Relaxed structures: Bi2InS4I

In Bi2InS4I, one S atom in 24 (next to 1 Bi and 2 In) was replaced by Cl, As or Sb. All runs used one cell of 48 atoms, in which the atoms and the lattice relaxed.

Cl substituting for S (next to 1 Bi and 2 In) in Bi2InS4I (C2/m), 1 in 24, relaxed in r2SCAN:
48
Lattice="-1.8247 5.9681 -8.8367 -1.8247 -5.9681 -8.8367 -12.7592 0 -0.1702" pbc="T T T"
In -3.682 0 -17.667
Cl -11.757 0 -17.137
Bi -7.386 0 -15.74
S -15.58 0 -15.406
I -5.959 -1.992 -13.301
I -12.37 0 -13.324
I -5.959 1.992 -13.301
S -9.135 -4.014 -11.297
S -2.692 -2.005 -11.283
S -9.088 0 -11.312
S -2.692 2.005 -11.283
S -9.135 4.014 -11.297
Bi -4.462 -3.976 -10.905
Bi -10.855 -1.973 -10.905
Bi -4.449 0 -10.908
Bi -10.855 1.973 -10.905
Bi -4.462 3.976 -10.905
S -12.825 -3.998 -9.479
S -12.827 0 -9.5
S -12.825 3.998 -9.479
S -6.403 -1.946 -9.439
S -6.403 1.946 -9.439
In -8.104 -3.893 -8.978
In -8.104 3.893 -8.978
In -8.2 0 -8.895
In -1.842 -2.001 -8.846
In -1.842 2.001 -8.846
S -3.596 -3.98 -8.35
S -9.948 -1.996 -8.387
S -3.563 0 -8.358
S -9.948 1.996 -8.387
S -3.596 3.98 -8.35
Bi -11.939 0 -6.999
Bi -12.017 -3.969 -6.944
Bi -5.527 -1.987 -6.875
Bi -5.527 1.987 -6.875
Bi -12.017 3.969 -6.944
S -13.711 -1.978 -6.571
S -13.711 1.978 -6.571
S -7.323 -3.968 -6.541
S -7.295 0 -6.491
S -7.323 3.968 -6.541
I -10.392 -1.972 -4.506
I -4.069 0 -4.491
I -10.392 1.972 -4.506
Bi -9.186 0 -2.362
S -0.868 0 -2.425
S -4.652 0 -0.599

Cl substituting for S (next to 1 Bi and 2 In) in Bi2InS4I (C2/m), 1 in 24, relaxed in PBEsol:
48
Lattice="-1.8367 5.9256 -8.6449 -1.8367 -5.9256 -8.6449 -12.5563 0 -0.2257" pbc="T T T"
In -3.701 0 -17.272
Cl -11.685 0 -16.787
Bi -7.305 0 -15.404
S -15.412 0 -15.083
I -12.247 0 -13.076
I -5.938 -1.977 -13.024
I -5.938 1.977 -13.024
S -9.037 -3.991 -11.122
S -2.674 -1.993 -11.082
S -8.992 0 -11.141
S -2.674 1.993 -11.082
S -9.037 3.991 -11.122
Bi -4.467 -3.95 -10.698
Bi -10.779 -1.959 -10.729
Bi -4.443 0 -10.718
Bi -10.779 1.959 -10.729
Bi -4.467 3.95 -10.698
S -12.635 -3.97 -9.352
S -12.644 0 -9.374
S -12.635 3.97 -9.352
S -6.318 -1.927 -9.3
S -6.318 1.927 -9.3
In -8.004 -3.859 -8.824
In -8.004 3.859 -8.824
In -1.851 -1.984 -8.652
In -8.12 0 -8.735
In -1.851 1.984 -8.652
S -9.861 -1.985 -8.209
S -3.575 0 -8.156
S -9.861 1.985 -8.209
S -3.601 -3.949 -8.141
S -3.601 3.949 -8.141
Bi -11.738 0 -6.861
Bi -11.819 -3.925 -6.802
Bi -11.819 3.925 -6.802
Bi -5.443 -1.97 -6.735
Bi -5.443 1.97 -6.735
S -7.255 -3.943 -6.398
S -13.543 -1.961 -6.443
S -13.543 1.961 -6.443
S -7.255 3.943 -6.398
S -7.228 0 -6.342
I -10.26 -1.962 -4.472
I -10.26 1.962 -4.472
I -4.002 0 -4.421
S -0.842 0 -2.405
Bi -9.07 0 -2.282
S -4.544 0 -0.654

As substituting for S (next to 1 Bi and 2 In) in Bi2InS4I (C2/m), 1 in 24, spin-polarized, relaxed in r2SCAN:
48
Lattice="-1.9039 5.9502 -8.7371 -1.9039 -5.9502 -8.7371 -12.8429 0 -0.2698" pbc="T T T"
As -12.04 0 -16.924
Bi -7.505 0 -15.544
S -15.815 0 -15.351
I -12.198 0 -13.645
I -6.014 -1.993 -13.173
I -6.014 1.993 -13.173
S -9.153 0 -11.268
S -9.209 -4.001 -11.232
S -2.813 -1.975 -11.181
S -2.813 1.975 -11.181
S -9.209 4.001 -11.232
Bi -10.928 -1.996 -10.898
Bi -10.928 1.996 -10.898
Bi -4.612 -3.972 -10.784
Bi -4.595 0 -10.818
Bi -4.612 3.972 -10.784
S -13.005 -3.947 -9.522
S -12.977 0 -9.546
S -13.005 3.947 -9.522
S -6.567 -2.011 -9.325
S -6.567 2.011 -9.325
In -8.331 -3.968 -8.762
In -1.924 -1.966 -8.781
In -8.308 0 -8.838
In -1.924 1.966 -8.781
In -8.331 3.968 -8.762
S -10.114 -1.957 -8.374
S -10.114 1.957 -8.374
S -3.68 -3.963 -8.269
S -3.701 0 -8.291
S -3.68 3.963 -8.269
Bi -12.144 -3.971 -7.011
Bi -12.156 0 -6.995
Bi -12.144 3.971 -7.011
Bi -5.607 -1.974 -6.814
Bi -5.607 1.974 -6.814
S -13.946 -1.936 -6.63
S -13.946 1.936 -6.63
S -7.348 -3.942 -6.372
S -7.41 0 -6.441
S -7.348 3.942 -6.372
I -10.579 -1.986 -4.551
I -10.579 1.986 -4.551
I -4.232 0 -4.38
S -0.915 0 -2.439
Bi -9.157 0 -2.265
S -4.612 0 -0.582
In -0.031 0 -0.034

As substituting for S (next to 1 Bi and 2 In) in Bi2InS4I (C2/m), 1 in 24, spin-polarized, relaxed in PBEsol:
48
Lattice="-1.9702 5.9099 -8.5007 -1.9702 -5.9099 -8.5007 -12.6403 0 -0.404" pbc="T T T"
As -12.056 0 -16.53
Bi -7.548 0 -15.128
S -15.797 0 -15.01
I -12.13 0 -13.363
I -6.075 -1.983 -12.852
I -6.075 1.983 -12.852
S -9.131 -3.973 -11.056
S -9.084 0 -11.09
S -9.131 3.973 -11.056
S -2.857 -1.958 -10.955
S -2.857 1.958 -10.955
Bi -10.881 -1.981 -10.75
Bi -10.881 1.981 -10.75
Bi -4.661 -3.949 -10.551
Bi -4.658 0 -10.581
Bi -4.661 3.949 -10.551
S -12.837 0 -9.455
S -12.861 -3.919 -9.41
S -12.861 3.919 -9.41
S -6.537 -1.996 -9.15
S -6.537 1.996 -9.15
In -14.621 -1.954 -8.968
In -14.621 1.954 -8.968
In -8.283 0 -8.659
In -8.293 -3.937 -8.584
In -8.293 3.937 -8.584
S -10.088 -1.946 -8.213
S -10.088 1.946 -8.213
S -3.754 0 -8.062
S -3.734 -3.934 -8.039
S -3.734 3.934 -8.039
Bi -12.045 -3.927 -6.874
Bi -12.017 0 -6.887
Bi -12.045 3.927 -6.874
Bi -5.58 -1.961 -6.638
Bi -5.58 1.961 -6.638
S -13.851 -1.915 -6.54
S -13.851 1.915 -6.54
S -7.403 0 -6.27
S -7.34 -3.914 -6.195
S -7.34 3.914 -6.195
I -10.485 -1.979 -4.564
I -10.485 1.979 -4.564
I -4.22 0 -4.294
S -0.878 0 -2.44
Bi -9.007 0 -2.303
S -4.516 0 -0.644
In -0.017 0 -0.039

Sb substituting for S (next to 1 Bi and 2 In) in Bi2InS4I (C2/m), 1 in 24, spin-polarized, relaxed in r2SCAN:
48
Lattice="-1.9225 5.9687 -8.7288 -1.9225 -5.9687 -8.7288 -12.9223 0 -0.2822" pbc="T T T"
Sb -12.137 0 -16.812
Bi -7.545 0 -15.56
S -16.008 0 -15.317
I -12.293 0 -13.57
I -6.055 -2.005 -13.171
I -6.055 2.005 -13.171
S -9.25 -3.991 -11.259
S -9.216 0 -11.258
S -9.25 3.991 -11.259
S -2.838 -1.984 -11.194
S -2.838 1.984 -11.194
Bi -10.981 -1.997 -10.877
Bi -10.981 1.997 -10.877
Bi -4.639 -3.989 -10.784
Bi -4.609 0 -10.845
Bi -4.639 3.989 -10.784
S -13.066 0 -9.555
S -13.114 -3.949 -9.48
S -13.114 3.949 -9.48
S -6.595 -1.995 -9.33
S -6.595 1.995 -9.33
In -8.321 -3.909 -8.79
In -1.942 -1.971 -8.795
In -8.386 0 -8.811
In -1.942 1.971 -8.795
In -8.321 3.909 -8.79
S -10.17 -1.95 -8.362
S -10.17 1.95 -8.362
S -3.706 -3.973 -8.276
S -3.728 0 -8.319
S -3.706 3.973 -8.276
Bi -12.277 0 -7
Bi -12.343 -3.966 -6.939
Bi -12.343 3.966 -6.939
Bi -5.617 -1.974 -6.814
Bi -5.617 1.974 -6.814
S -14.107 -1.888 -6.631
S -14.107 1.888 -6.631
S -7.35 -3.943 -6.38
S -7.428 0 -6.436
S -7.35 3.943 -6.38
I -10.672 -1.998 -4.548
I -10.672 1.998 -4.548
I -4.286 0 -4.373
S -0.927 0 -2.451
Bi -9.152 0 -2.378
S -4.617 0 -0.609
In -0.028 0 -0.049

Sb substituting for S (next to 1 Bi and 2 In) in Bi2InS4I (C2/m), 1 in 24, spin-polarized, relaxed in PBEsol:
48
Lattice="-1.9939 5.9231 -8.4971 -1.9939 -5.9231 -8.4971 -12.7014 0 -0.4291" pbc="T T T"
Sb -12.145 0 -16.468
Bi -7.597 0 -15.149
S -15.972 0 -14.994
I -12.253 0 -13.284
I -6.123 -1.993 -12.862
I -6.123 1.993 -12.862
S -9.185 -3.971 -11.096
S -9.148 0 -11.085
S -9.185 3.971 -11.096
S -2.878 -1.966 -10.981
S -2.878 1.966 -10.981
Bi -10.936 -1.986 -10.736
Bi -10.936 1.986 -10.736
Bi -4.684 -3.964 -10.562
Bi -4.667 0 -10.622
Bi -4.684 3.964 -10.562
S -12.915 0 -9.481
S -12.944 -3.923 -9.387
S -12.944 3.923 -9.387
S -6.56 -1.974 -9.165
S -6.56 1.974 -9.165
In -14.7 -1.962 -9.016
In -14.7 1.962 -9.016
In -8.275 -3.875 -8.627
In -8.357 0 -8.643
In -8.275 3.875 -8.627
S -10.146 -1.942 -8.205
S -10.146 1.942 -8.205
S -3.758 -3.941 -8.055
S -3.778 0 -8.101
S -3.758 3.941 -8.055
Bi -12.111 0 -6.914
Bi -12.214 -3.912 -6.809
Bi -12.214 3.912 -6.809
Bi -5.59 -1.96 -6.644
S -13.99 -1.874 -6.566
S -13.99 1.874 -6.566
Bi -5.59 1.96 -6.644
S -7.421 0 -6.273
S -7.346 -3.909 -6.212
S -7.346 3.909 -6.212
I -10.592 -1.996 -4.568
I -10.592 1.996 -4.568
I -4.271 0 -4.288
S -0.878 0 -2.451
Bi -9.031 0 -2.422
S -4.51 0 -0.675
In -12.706 0 -0.476
